Relaxed structures from a DFT study of Ta at the coincidence interface of Mo(110) with N-terminated TiN(111)

They can include metastable forms and reference structures, such as a clean host or a free molecule. Learned potentials proposed many of the starting structures, and made any amorphous part.

A periodic cell (Mo82N52TaTi39), relaxed in r2SCAN with the first 40 atoms held:
174
Lattice="7.2762 2.5725 0 -1.819 12.8626 0 -0.2757 -3.5504 21.373" pbc="T T T"
Ti 0.015 -1.74 17.378
Ti 2.944 -1.738 17.407
Ti 1.447 0.794 17.412
Ti 4.363 0.821 17.388
Ti 2.827 3.326 17.446
Ti 5.783 3.336 17.439
Ti 4.052 11.103 17.44
Ti -0.108 3.313 17.484
Ti 4.223 5.902 17.507
Ti -0.28 8.522 17.497
Ti 1.272 5.947 17.57
Ti 2.655 8.497 17.606
Ti 5.615 8.504 17.551
N -0.018 -0.075 18.58
N 2.939 -0.001 18.638
N 1.364 2.379 18.619
N 4.292 2.438 18.578
N 1.493 -2.5 18.743
N 5.896 0.07 18.739
N 2.763 4.922 18.721
N 5.657 4.893 18.734
N -0.099 4.889 18.769
N 4.308 7.502 18.804
N 2.532 10.395 18.79
N 5.403 10.395 18.83
N 1.118 7.726 18.938
Mo 1.327 3.854 20.045
Mo 0.167 -1.526 20.117
Mo 2.932 -1.48 20.129
Mo 4.039 3.883 20.07
Mo 5.771 6.43 20.092
Mo 2.882 6.502 20.074
Mo -0.609 1.146 20.228
Mo 2.06 1.147 20.243
Mo 4.737 1.131 20.185
Mo -0.511 8.806 20.2
Mo 3.935 11.397 20.162
Mo 0.17 6.25 20.304
Mo 4.79 8.903 20.287
Mo 2.164 9.014 20.381
Mo 1.471 3.443 1.005
Mo 4.184 3.447 1.031
Mo 6.908 3.443 1.045
Mo 6.002 6.037 0.965
Mo 0.535 6.059 1.001
Mo 3.257 6.058 0.966
Mo 2.374 8.621 1.017
Mo 5.084 8.641 1.012
Mo 2.345 0.89 1.076
Mo -0.374 8.595 1.099
Mo -1.283 11.187 1.116
Mo 1.451 11.167 1.125
Mo 4.182 11.161 1.106
Mo 3.272 13.773 1.145
Mo -0.354 4.754 3.248
Mo 2.361 4.757 3.247
Mo 0.516 2.187 3.27
Mo 3.241 2.183 3.291
Mo 5.978 2.186 3.294
Mo 5.072 4.756 3.261
Mo 1.478 7.318 3.278
Mo 4.202 7.322 3.256
Mo 0.547 9.881 3.317
Mo 3.283 9.884 3.303
Mo 6.016 9.881 3.288
Mo -0.387 12.464 3.304
Mo 2.346 12.463 3.321
Mo 5.085 12.458 3.333
Mo 2.346 0.891 5.503
Mo 1.451 3.475 5.481
Mo 4.179 3.475 5.475
Mo 6.901 3.468 5.488
Mo 0.555 6.035 5.493
Mo 3.284 6.039 5.497
Mo 6.009 6.04 5.494
Mo -0.362 8.6 5.524
Mo 2.372 8.595 5.503
Mo 5.103 8.606 5.494
Mo -1.296 11.166 5.502
Mo 1.438 11.163 5.51
Mo 4.175 11.161 5.518
Mo 3.254 13.734 5.514
Mo 1.379 -0.439 7.717
Mo 0.57 2.198 7.733
Mo 3.251 2.179 7.696
Mo 5.955 2.154 7.692
Mo -0.291 4.793 7.709
Mo 2.439 4.793 7.712
Mo 5.153 4.793 7.731
Mo 1.517 7.322 7.744
Mo 4.252 7.349 7.723
Mo 0.508 9.843 7.741
Mo 2.288 12.428 7.736
Mo -1.239 7.308 7.754
Mo 3.282 9.866 7.758
Mo 5.025 12.421 7.76
Mo 4.597 0.816 10.029
Mo -0.226 8.43 10.037
Mo 2.662 8.431 10.035
Mo 5.567 8.437 10.046
Mo 4.202 11.048 10.023
Mo -1.632 11.069 10.015
Ta 1.276 11.071 10.033
Mo 1.568 0.771 10.074
Mo -0.162 3.318 10.06
Mo 2.817 3.308 10.062
Mo 5.838 3.297 10.062
Mo 1.21 5.865 10.054
Mo 4.159 5.878 10.062
N 3.048 -0.07 11.29
N 0.057 -0.039 11.293
N 1.35 2.545 11.32
N 4.337 2.552 11.305
N 2.717 5.077 11.345
N 5.67 5.09 11.33
N 1.225 7.594 11.348
N 4.136 7.613 11.35
N -0.197 10.201 11.319
N 2.692 10.19 11.329
N 5.604 10.164 11.345
N 4.156 12.779 11.304
N -0.222 5.06 11.353
Ti 1.504 -0.918 12.538
Ti 2.888 1.651 12.504
Ti 5.841 1.662 12.519
Ti -1.692 9.35 12.549
Ti -0.072 1.685 12.56
Ti 1.312 4.232 12.595
Ti 4.252 4.244 12.581
Ti -0.206 6.767 12.623
Ti 2.721 6.778 12.616
Ti 5.647 6.789 12.607
Ti 1.225 9.336 12.594
Ti 4.133 9.354 12.584
Ti 2.641 11.926 12.56
N 0.057 -1.796 13.735
N 1.452 0.788 13.721
N 4.393 0.79 13.724
N 5.773 3.359 13.736
N -0.127 3.365 13.788
N 2.821 3.357 13.757
N 1.269 5.93 13.816
N 4.205 5.933 13.805
N -0.24 8.483 13.798
N 2.688 8.486 13.813
N 5.611 8.496 13.816
N 1.176 11.061 13.758
N 4.111 11.054 13.776
Ti 0.003 -0.077 14.977
Ti 2.948 -0.084 14.985
Ti 5.878 -0.093 14.998
Ti 1.378 2.479 14.981
Ti 4.332 2.494 14.981
Ti 2.758 5.06 15.038
Ti 5.704 5.054 15.005
Ti -0.285 10.198 15.023
Ti -0.172 5.046 15.072
Ti 1.235 7.625 15.098
Ti 4.164 7.63 15.086
Ti 2.649 10.193 15.056
Ti 5.584 10.201 15.071
N 1.482 -0.924 16.184
N 4.419 -0.925 16.214
N -0.068 1.632 16.209
N 2.878 1.641 16.183
N 5.819 1.646 16.175
N 4.265 4.202 16.238
N -1.741 9.357 16.249
N 1.318 4.205 16.284
N -0.212 6.77 16.339
N 2.721 6.774 16.344
N 5.658 6.77 16.308
N 1.201 9.346 16.303
N 4.123 9.341 16.337

A periodic cell (Mo82N52TaTi39), relaxed in r2SCAN with the first 40 atoms held:
174
Lattice="7.2762 2.5725 0 -1.819 12.8626 0 -0.2757 -3.5504 21.373" pbc="T T T"
Ti 0.015 -1.74 17.378
Ti 2.944 -1.738 17.407
Ti 1.447 0.794 17.412
Ti 4.363 0.821 17.388
Ti 2.827 3.326 17.446
Ti 5.783 3.336 17.439
Ti 4.052 11.103 17.44
Ti -0.108 3.313 17.484
Ti 4.223 5.902 17.507
Ti -0.28 8.522 17.497
Ti 1.272 5.947 17.57
Ti 2.655 8.497 17.606
Ti 5.615 8.504 17.551
N -0.018 -0.075 18.58
N 2.939 -0.001 18.638
N 1.364 2.379 18.619
N 4.292 2.438 18.578
N 1.493 -2.5 18.743
N 5.896 0.07 18.739
N 2.763 4.922 18.721
N 5.657 4.893 18.734
N -0.099 4.889 18.769
N 4.308 7.502 18.804
N 2.532 10.395 18.79
N 5.403 10.395 18.83
N 1.118 7.726 18.938
Mo 1.327 3.854 20.045
Mo 0.167 -1.526 20.117
Mo 2.932 -1.48 20.129
Mo 4.039 3.883 20.07
Mo 5.771 6.43 20.092
Mo 2.882 6.502 20.074
Mo -0.609 1.146 20.228
Mo 2.06 1.147 20.243
Mo 4.737 1.131 20.185
Mo -0.511 8.806 20.2
Mo 3.935 11.397 20.162
Mo 0.17 6.25 20.304
Mo 4.79 8.903 20.287
Mo 2.164 9.014 20.381
Mo 1.472 3.443 1.004
Mo 4.186 3.446 1.032
Mo 6.91 3.444 1.044
Mo 6.004 6.037 0.967
Mo 0.537 6.06 1.002
Mo 3.258 6.058 0.966
Mo 2.376 8.622 1.017
Mo 5.085 8.639 1.011
Mo 2.346 0.889 1.077
Mo -0.373 8.594 1.099
Mo -1.282 11.187 1.117
Mo 1.452 11.166 1.123
Mo 4.183 11.162 1.107
Mo 3.273 13.773 1.145
Mo -0.353 4.752 3.248
Mo 2.362 4.757 3.248
Mo 0.518 2.183 3.274
Mo 3.241 2.185 3.286
Mo 5.979 2.182 3.297
Mo 5.075 4.755 3.261
Mo 1.48 7.315 3.276
Mo 4.204 7.322 3.255
Mo 0.548 9.88 3.316
Mo 3.283 9.881 3.301
Mo 6.019 9.882 3.293
Mo -0.386 12.463 3.304
Mo 2.348 12.462 3.322
Mo 5.088 12.456 3.33
Mo 2.349 0.882 5.51
Mo 1.453 3.473 5.481
Mo 4.178 3.475 5.474
Mo 6.901 3.468 5.491
Mo 0.556 6.034 5.494
Mo 3.285 6.037 5.498
Mo 6.007 6.04 5.493
Mo -0.362 8.591 5.516
Mo 2.372 8.598 5.505
Mo 5.103 8.602 5.496
Mo -1.291 11.163 5.503
Mo 1.44 11.159 5.517
Mo 4.177 11.165 5.522
Mo 3.252 13.739 5.5
Mo 1.371 -0.439 7.719
Mo 5.941 2.144 7.694
Mo 0.566 2.208 7.721
Mo 3.256 2.17 7.694
Mo -0.291 4.79 7.712
Mo 2.438 4.796 7.715
Mo 5.148 4.784 7.735
Mo 1.512 7.33 7.741
Mo 4.25 7.349 7.724
Mo 2.279 12.417 7.747
Mo 5.023 12.402 7.729
Mo -1.232 7.301 7.759
Mo 0.516 9.855 7.764
Mo 3.278 9.861 7.762
Mo 1.625 0.798 10.048
Mo 4.535 0.785 10.037
Mo -0.22 8.439 10.032
Mo 2.675 8.442 10.043
Mo 5.568 8.435 10.045
Mo 4.17 11.014 10.031
Ta -1.618 11.082 10.024
Mo 1.328 11.065 10.012
Mo -0.157 3.316 10.065
Mo 2.83 3.297 10.059
Mo 5.84 3.326 10.076
Mo 1.221 5.87 10.054
Mo 4.168 5.881 10.062
N 0.083 -0.054 11.285
N 3.04 -0.066 11.297
N 1.359 2.55 11.323
N 4.347 2.546 11.302
N 2.725 5.074 11.343
N 5.673 5.101 11.337
N 1.231 7.6 11.346
N -0.209 10.21 11.313
N 2.705 10.17 11.336
N 5.603 10.164 11.339
N 4.171 12.788 11.3
N -0.218 5.063 11.351
N 4.14 7.615 11.353
Ti 1.528 -0.918 12.549
Ti -0.061 1.65 12.528
Ti 2.893 1.679 12.533
Ti 5.841 1.66 12.532
Ti 2.66 11.933 12.519
Ti 1.312 4.234 12.596
Ti 4.258 4.248 12.579
Ti -0.2 6.768 12.617
Ti 2.723 6.783 12.614
Ti 5.654 6.786 12.611
Ti -1.702 9.332 12.569
Ti 4.149 9.336 12.612
Ti 1.211 9.352 12.57
N 0.065 -1.795 13.736
N 1.453 0.79 13.726
N 4.396 0.783 13.722
N 5.779 3.361 13.735
N -0.122 3.359 13.782
N 2.825 3.362 13.761
N 1.272 5.93 13.815
N 4.207 5.935 13.806
N -0.233 8.484 13.797
N 2.687 8.487 13.812
N 5.617 8.494 13.819
N 1.185 11.059 13.754
N 4.108 11.055 13.777
Ti 0.006 -0.075 14.98
Ti 2.951 -0.088 14.982
Ti 5.879 -0.091 14.999
Ti 1.38 2.479 14.982
Ti 4.336 2.495 14.982
Ti 2.761 5.053 15.033
Ti 5.71 5.052 15.003
Ti -0.287 10.197 15.027
Ti 2.65 10.195 15.048
Ti -0.175 5.06 15.075
Ti 1.239 7.627 15.093
Ti 4.169 7.626 15.095
Ti 5.588 10.202 15.071
N 1.485 -0.925 16.184
N 4.42 -0.926 16.214
N -0.066 1.633 16.21
N 2.88 1.64 16.181
N 5.821 1.646 16.175
N 4.268 4.203 16.238
N 1.317 4.204 16.282
N -0.21 6.773 16.342
N 2.721 6.773 16.343
N 5.662 6.769 16.308
N 1.203 9.348 16.301
N 4.123 9.342 16.335
N -1.742 9.356 16.251

A periodic cell (Mo82N52TaTi39), relaxed in r2SCAN with the first 40 atoms held:
174
Lattice="7.2762 2.5725 0 -1.819 12.8626 0 -0.2757 -3.5504 21.373" pbc="T T T"
Ti 0.015 -1.74 17.378
Ti 2.944 -1.738 17.407
Ti 1.447 0.794 17.412
Ti 4.363 0.821 17.388
Ti 2.827 3.326 17.446
Ti 5.783 3.336 17.439
Ti 4.052 11.103 17.44
Ti -0.108 3.313 17.484
Ti 4.223 5.902 17.507
Ti -0.28 8.522 17.497
Ti 1.272 5.947 17.57
Ti 2.655 8.497 17.606
Ti 5.615 8.504 17.551
N -0.018 -0.075 18.58
N 2.939 -0.001 18.638
N 1.364 2.379 18.619
N 4.292 2.438 18.578
N 1.493 -2.5 18.743
N 5.896 0.07 18.739
N 2.763 4.922 18.721
N 5.657 4.893 18.734
N -0.099 4.889 18.769
N 4.308 7.502 18.804
N 2.532 10.395 18.79
N 5.403 10.395 18.83
N 1.118 7.726 18.938
Mo 1.327 3.854 20.045
Mo 0.167 -1.526 20.117
Mo 2.932 -1.48 20.129
Mo 4.039 3.883 20.07
Mo 5.771 6.43 20.092
Mo 2.882 6.502 20.074
Mo -0.609 1.146 20.228
Mo 2.06 1.147 20.243
Mo 4.737 1.131 20.185
Mo -0.511 8.806 20.2
Mo 3.935 11.397 20.162
Mo 0.17 6.25 20.304
Mo 4.79 8.903 20.287
Mo 2.164 9.014 20.381
Mo 1.467 3.442 1.004
Mo 4.18 3.447 1.031
Mo 6.904 3.443 1.045
Mo 5.998 6.038 0.965
Mo 0.531 6.06 1.002
Mo 3.253 6.058 0.967
Mo 2.37 8.62 1.016
Mo 5.08 8.641 1.013
Mo 2.34 0.889 1.076
Mo -0.378 8.595 1.101
Mo -1.288 11.186 1.115
Mo 1.447 11.167 1.125
Mo 4.178 11.161 1.107
Mo 3.268 13.774 1.145
Mo -0.364 4.753 3.248
Mo 2.352 4.756 3.247
Mo 0.506 2.186 3.27
Mo 3.229 2.181 3.288
Mo 5.968 2.182 3.297
Mo 5.065 4.753 3.264
Mo 1.47 7.317 3.277
Mo 4.193 7.321 3.254
Mo 0.536 9.878 3.315
Mo 3.275 9.882 3.305
Mo 6.009 9.88 3.292
Mo -0.397 12.463 3.306
Mo 2.338 12.461 3.32
Mo 5.077 12.456 3.33
Mo 2.328 0.884 5.495
Mo 1.438 3.474 5.478
Mo 4.162 3.475 5.475
Mo 6.887 3.461 5.499
Mo 0.543 6.033 5.495
Mo 3.268 6.037 5.498
Mo 5.993 6.04 5.491
Mo -0.378 8.596 5.52
Mo 2.358 8.596 5.505
Mo 5.09 8.602 5.498
Mo -1.307 11.159 5.514
Mo 1.426 11.161 5.517
Mo 4.163 11.158 5.515
Mo 3.243 13.737 5.501
Mo 1.351 -0.443 7.728
Mo 5.907 2.138 7.7
Mo 0.545 2.194 7.72
Mo 3.22 2.155 7.688
Mo -0.304 4.792 7.713
Mo 2.419 4.791 7.718
Mo 5.129 4.794 7.723
Mo 1.497 7.333 7.74
Mo 4.238 7.349 7.725
Mo 2.261 12.391 7.708
Mo -1.25 7.309 7.758
Mo 0.5 9.85 7.767
Mo 3.272 9.858 7.766
Mo 5.012 12.423 7.765
Ta 4.559 0.801 10.025
Mo 2.673 8.442 10.043
Mo 5.574 8.437 10.047
Mo -0.211 8.453 10.042
Mo 1.283 11.029 10.026
Mo 4.174 11.019 10.025
Mo -1.556 11.084 10.007
Mo 1.574 0.772 10.057
Mo -0.147 3.308 10.064
Mo 2.837 3.324 10.065
Mo 5.904 3.356 10.053
Mo 1.227 5.872 10.058
Mo 4.169 5.884 10.069
N 3.063 -0.057 11.289
N 0.078 -0.047 11.298
N 1.37 2.546 11.316
N 4.38 2.529 11.288
N 2.728 5.083 11.349
N 5.678 5.111 11.341
N 1.232 7.602 11.35
N -0.198 10.184 11.327
N 2.703 10.172 11.329
N 5.606 10.169 11.338
N 4.155 12.802 11.291
N -0.213 5.06 11.352
N 4.14 7.62 11.354
Ti 1.546 -0.914 12.503
Ti 2.898 1.674 12.535
Ti 4.271 4.216 12.549
Ti -1.717 9.352 12.543
Ti 2.648 11.911 12.546
Ti -0.055 1.681 12.557
Ti 5.866 1.665 12.55
Ti 1.319 4.236 12.594
Ti -0.2 6.774 12.615
Ti 2.729 6.779 12.619
Ti 5.654 6.791 12.614
Ti 1.227 9.334 12.599
Ti 4.154 9.338 12.608
N 0.074 -1.797 13.733
N 1.458 0.784 13.721
N 4.404 0.784 13.723
N 5.782 3.365 13.739
N -0.117 3.365 13.787
N 2.832 3.363 13.758
N 1.273 5.932 13.816
N 4.212 5.929 13.802
N -0.234 8.484 13.796
N 2.692 8.484 13.816
N 5.619 8.495 13.82
N 1.18 11.06 13.756
N 4.116 11.057 13.776
Ti 0.009 -0.079 14.976
Ti 2.952 -0.085 14.982
Ti 5.877 -0.093 15.004
Ti 1.384 2.481 14.984
Ti 4.339 2.497 14.984
Ti 2.766 5.052 15.032
Ti 5.713 5.051 15.003
Ti -0.285 10.199 15.019
Ti 2.654 10.197 15.047
Ti -0.172 5.052 15.07
Ti 1.245 7.624 15.104
Ti 4.165 7.639 15.098
Ti 5.591 10.203 15.066
N 1.486 -0.925 16.183
N 4.419 -0.926 16.216
N -0.064 1.632 16.208
N 2.882 1.64 16.182
N 5.824 1.646 16.175
N 4.269 4.204 16.239
N -1.739 9.357 16.249
N 1.319 4.205 16.283
N -0.21 6.771 16.34
N 2.724 6.771 16.344
N 5.661 6.769 16.307
N 1.204 9.348 16.3
N 4.125 9.345 16.339

A periodic cell (Mo82N52TaTi39), relaxed in r2SCAN with the first 40 atoms held:
174
Lattice="7.2762 2.5725 0 -1.819 12.8626 0 -0.2757 -3.5504 21.373" pbc="T T T"
Ti 0.015 -1.74 17.378
Ti 2.944 -1.738 17.407
Ti 1.447 0.794 17.412
Ti 4.363 0.821 17.388
Ti 2.827 3.326 17.446
Ti 5.783 3.336 17.439
Ti 4.052 11.103 17.44
Ti -0.108 3.313 17.484
Ti 4.223 5.902 17.507
Ti -0.28 8.522 17.497
Ti 1.272 5.947 17.57
Ti 2.655 8.497 17.606
Ti 5.615 8.504 17.551
N -0.018 -0.075 18.58
N 2.939 -0.001 18.638
N 1.364 2.379 18.619
N 4.292 2.438 18.578
N 1.493 -2.5 18.743
N 5.896 0.07 18.739
N 2.763 4.922 18.721
N 5.657 4.893 18.734
N -0.099 4.889 18.769
N 4.308 7.502 18.804
N 2.532 10.395 18.79
N 5.403 10.395 18.83
N 1.118 7.726 18.938
Mo 1.327 3.854 20.045
Mo 0.167 -1.526 20.117
Mo 2.932 -1.48 20.129
Mo 4.039 3.883 20.07
Mo 5.771 6.43 20.092
Mo 2.882 6.502 20.074
Mo -0.609 1.146 20.228
Mo 2.06 1.147 20.243
Mo 4.737 1.131 20.185
Mo -0.511 8.806 20.2
Mo 3.935 11.397 20.162
Mo 0.17 6.25 20.304
Mo 4.79 8.903 20.287
Mo 2.164 9.014 20.381
Mo 1.472 3.442 1.004
Mo 4.186 3.446 1.033
Mo 6.909 3.444 1.044
Mo 6.005 6.038 0.966
Mo 0.537 6.061 1.002
Mo 3.258 6.057 0.965
Mo 2.376 8.622 1.017
Mo 5.086 8.64 1.012
Mo 2.347 0.889 1.077
Mo -0.372 8.595 1.098
Mo -1.281 11.186 1.116
Mo 1.453 11.167 1.124
Mo 4.184 11.161 1.107
Mo 3.274 13.773 1.144
Mo -0.351 4.752 3.248
Mo 2.366 4.758 3.247
Mo 0.519 2.186 3.271
Mo 3.243 2.185 3.287
Mo 5.983 2.183 3.298
Mo 5.077 4.755 3.261
Mo 1.482 7.316 3.274
Mo 4.205 7.323 3.257
Mo 0.55 9.882 3.32
Mo 3.287 9.884 3.304
Mo 6.022 9.882 3.29
Mo -0.383 12.467 3.301
Mo 2.35 12.463 3.321
Mo 5.089 12.459 3.331
Mo 2.351 0.887 5.501
Mo 1.458 3.474 5.482
Mo 4.182 3.475 5.474
Mo 6.908 3.466 5.49
Mo 0.563 6.037 5.49
Mo 3.289 6.04 5.498
Mo 6.014 6.04 5.493
Mo -0.357 8.594 5.517
Mo 2.379 8.602 5.512
Mo 5.11 8.601 5.494
Mo -1.291 11.159 5.515
Mo 1.439 11.166 5.51
Mo 4.18 11.164 5.513
Mo 3.257 13.741 5.506
Mo 1.392 -0.431 7.718
Mo 0.579 2.204 7.731
Mo 3.257 2.168 7.7
Mo 5.949 2.158 7.696
Mo -0.283 4.793 7.709
Mo 2.443 4.793 7.712
Mo 5.158 4.789 7.728
Mo -1.227 7.31 7.749
Mo 1.516 7.33 7.74
Mo 4.262 7.339 7.728
Mo 3.28 9.856 7.74
Mo 2.299 12.418 7.737
Mo 5.043 12.432 7.746
Mo 0.519 9.857 7.765
Mo 4.544 0.791 10.047
Mo 2.663 8.42 10.039
Mo 5.562 8.424 10.038
Mo -0.198 8.467 10.035
Mo -1.574 11.102 10.012
Mo 1.273 11.06 10.015
Ta 4.163 11.054 10.045
Mo 1.577 0.751 10.063
Mo -0.165 3.316 10.061
Mo 2.818 3.306 10.055
Mo 5.832 3.306 10.069
Mo 1.217 5.868 10.054
Mo 4.155 5.873 10.063
N 3.033 -0.058 11.295
N 0.057 -0.033 11.295
N 1.353 2.537 11.314
N 4.336 2.549 11.303
N -0.219 5.058 11.349
N 2.718 5.072 11.346
N 5.668 5.093 11.333
N -0.205 10.196 11.319
N 2.705 10.185 11.333
N 5.595 10.179 11.342
N 4.165 12.777 11.299
N 1.229 7.595 11.352
N 4.135 7.606 11.351
Ti 1.511 -0.92 12.524
Ti 5.843 1.639 12.496
Ti 2.884 1.684 12.535
Ti -0.072 1.678 12.561
Ti 1.309 4.233 12.59
Ti 4.257 4.245 12.58
Ti -0.219 6.783 12.597
Ti 2.719 6.778 12.62
Ti 5.649 6.783 12.609
Ti -1.706 9.339 12.583
Ti 1.237 9.35 12.576
Ti 4.148 9.337 12.607
Ti 2.623 11.931 12.555
N 0.059 -1.79 13.735
N 1.45 0.785 13.722
N 4.395 0.789 13.721
N 5.773 3.356 13.733
N -0.126 3.363 13.786
N 2.819 3.363 13.762
N 1.266 5.931 13.813
N 4.205 5.933 13.807
N -0.235 8.482 13.797
N 2.684 8.485 13.815
N 5.615 8.495 13.818
N 1.172 11.06 13.757
N 4.106 11.055 13.781
Ti 0.002 -0.076 14.977
Ti 2.947 -0.086 14.982
Ti 5.878 -0.088 15.002
Ti 1.374 2.481 14.983
Ti 4.333 2.494 14.979
Ti 2.763 5.047 15.036
Ti 5.705 5.059 15.009
Ti -0.284 10.198 15.021
Ti -0.174 5.05 15.066
Ti 1.233 7.627 15.098
Ti 4.161 7.629 15.09
Ti 2.653 10.195 15.052
Ti 5.585 10.2 15.078
N 1.482 -0.924 16.183
N 4.417 -0.924 16.215
N -0.069 1.632 16.209
N 2.878 1.64 16.181
N 5.82 1.647 16.176
N 4.268 4.202 16.24
N -1.74 9.357 16.249
N 1.316 4.205 16.284
N -0.211 6.769 16.34
N 2.719 6.771 16.341
N 5.659 6.772 16.309
N 1.203 9.348 16.301
N 4.122 9.34 16.338

A periodic cell (Mo82N52TaTi39), relaxed in r2SCAN with the first 40 atoms held:
174
Lattice="7.2762 2.5725 0 -1.819 12.8626 0 -0.2757 -3.5504 21.373" pbc="T T T"
Ti 0.015 -1.74 17.378
Ti 2.944 -1.738 17.407
Ti 1.447 0.794 17.412
Ti 4.363 0.821 17.388
Ti 2.827 3.326 17.446
Ti 5.783 3.336 17.439
Ti 4.052 11.103 17.44
Ti -0.108 3.313 17.484
Ti 4.223 5.902 17.507
Ti -0.28 8.522 17.497
Ti 1.272 5.947 17.57
Ti 2.655 8.497 17.606
Ti 5.615 8.504 17.551
N -0.018 -0.075 18.58
N 2.939 -0.001 18.638
N 1.364 2.379 18.619
N 4.292 2.438 18.578
N 1.493 -2.5 18.743
N 5.896 0.07 18.739
N 2.763 4.922 18.721
N 5.657 4.893 18.734
N -0.099 4.889 18.769
N 4.308 7.502 18.804
N 2.532 10.395 18.79
N 5.403 10.395 18.83
N 1.118 7.726 18.938
Mo 1.327 3.854 20.045
Mo 0.167 -1.526 20.117
Mo 2.932 -1.48 20.129
Mo 4.039 3.883 20.07
Mo 5.771 6.43 20.092
Mo 2.882 6.502 20.074
Mo -0.609 1.146 20.228
Mo 2.06 1.147 20.243
Mo 4.737 1.131 20.185
Mo -0.511 8.806 20.2
Mo 3.935 11.397 20.162
Mo 0.17 6.25 20.304
Mo 4.79 8.903 20.287
Mo 2.164 9.014 20.381
Mo 1.462 3.443 1.004
Mo 4.175 3.446 1.033
Mo 6.899 3.443 1.045
Mo 5.994 6.038 0.965
Mo 0.526 6.06 1.003
Mo 3.247 6.058 0.966
Mo 2.365 8.622 1.017
Mo 5.074 8.64 1.012
Mo 2.336 0.89 1.076
Mo -0.384 8.594 1.099
Mo -1.293 11.187 1.116
Mo 1.442 11.167 1.125
Mo 4.173 11.161 1.108
Mo 3.262 13.774 1.144
Mo -0.373 4.752 3.247
Mo 2.343 4.755 3.25
Mo 0.495 2.183 3.269
Mo 3.221 2.182 3.287
Mo 5.959 2.181 3.299
Mo 5.053 4.755 3.261
Mo 1.461 7.315 3.276
Mo 4.184 7.322 3.254
Mo 0.53 9.879 3.318
Mo 3.266 9.88 3.304
Mo 6 9.881 3.293
Mo -0.406 12.461 3.304
Mo 2.329 12.46 3.32
Mo 5.065 12.453 3.329
Mo 2.323 0.882 5.495
Mo 1.423 3.473 5.476
Mo 4.149 3.467 5.483
Mo 6.867 3.463 5.485
Mo 0.527 6.033 5.494
Mo 3.256 6.035 5.497
Mo 5.979 6.04 5.488
Mo -0.39 8.594 5.519
Mo 2.345 8.596 5.507
Mo 5.076 8.601 5.498
Mo -1.319 11.159 5.507
Mo 1.415 11.156 5.512
Mo 4.146 11.163 5.523
Mo 3.228 13.733 5.512
Mo 1.336 -0.478 7.678
Mo 3.187 2.146 7.691
Mo 5.904 2.142 7.707
Mo 0.512 2.185 7.708
Mo -0.325 4.791 7.712
Mo 2.399 4.798 7.709
Mo 5.1 4.78 7.732
Mo 1.485 7.332 7.741
Mo 4.223 7.351 7.726
Mo -1.265 7.312 7.757
Mo 0.495 9.846 7.769
Mo 3.256 9.866 7.765
Mo 2.245 12.422 7.759
Mo 5 12.416 7.765
Ta 1.607 0.794 10.034
Mo 4.621 0.808 10.029
Mo 2.892 3.344 10.047
Mo 2.673 8.441 10.044
Mo 5.577 8.437 10.05
Mo -0.211 8.45 10.041
Mo -1.61 11.036 10.021
Mo 1.293 11.031 10.017
Mo 4.185 11.034 10.037
Mo -0.142 3.331 10.065
Mo 5.859 3.32 10.065
Mo 1.229 5.875 10.063
Mo 4.179 5.878 10.068
N 0.109 -0.042 11.284
N 3.042 -0.044 11.281
N 1.401 2.527 11.307
N 4.37 2.545 11.307
N 5.688 5.103 11.331
N -0.196 10.188 11.318
N 2.705 10.174 11.329
N 5.609 10.168 11.341
N 4.169 12.768 11.312
N -0.209 5.069 11.356
N 2.733 5.094 11.353
N 1.232 7.605 11.352
N 4.143 7.617 11.355
Ti 1.534 -0.936 12.538
Ti 5.879 1.667 12.497
Ti 2.635 11.934 12.516
Ti -0.048 1.674 12.552
Ti 2.92 1.68 12.562
Ti 1.329 4.21 12.568
Ti 4.274 4.247 12.581
Ti -0.195 6.768 12.622
Ti 2.728 6.785 12.622
Ti 5.661 6.79 12.61
Ti -1.698 9.332 12.572
Ti 1.234 9.336 12.597
Ti 4.153 9.343 12.606
N 0.069 -1.797 13.735
N 1.465 0.783 13.725
N 4.412 0.782 13.72
N 5.787 3.358 13.733
N -0.112 3.364 13.783
N 2.833 3.368 13.764
N 1.278 5.926 13.812
N 4.216 5.936 13.807
N -0.23 8.482 13.8
N 2.694 8.486 13.818
N 5.62 8.496 13.82
N 1.19 11.062 13.755
N 4.116 11.056 13.776
Ti 0.011 -0.076 14.976
Ti 2.951 -0.088 14.988
Ti 5.879 -0.09 14.994
Ti 1.387 2.482 14.984
Ti 4.342 2.493 14.98
Ti 2.769 5.05 15.031
Ti 5.717 5.054 15.006
Ti -0.281 10.2 15.02
Ti 2.656 10.198 15.044
Ti -0.168 5.051 15.069
Ti 1.24 7.633 15.104
Ti 4.169 7.631 15.092
Ti 5.597 10.199 15.079
N 1.485 -0.926 16.185
N 4.422 -0.924 16.215
N -0.062 1.632 16.209
N 2.885 1.64 16.182
N 5.825 1.646 16.175
N 4.272 4.203 16.238
N -1.739 9.358 16.248
N 1.321 4.205 16.283
N -0.206 6.769 16.342
N 2.723 6.771 16.342
N 5.663 6.77 16.307
N 4.125 9.343 16.336
N 1.205 9.35 16.303
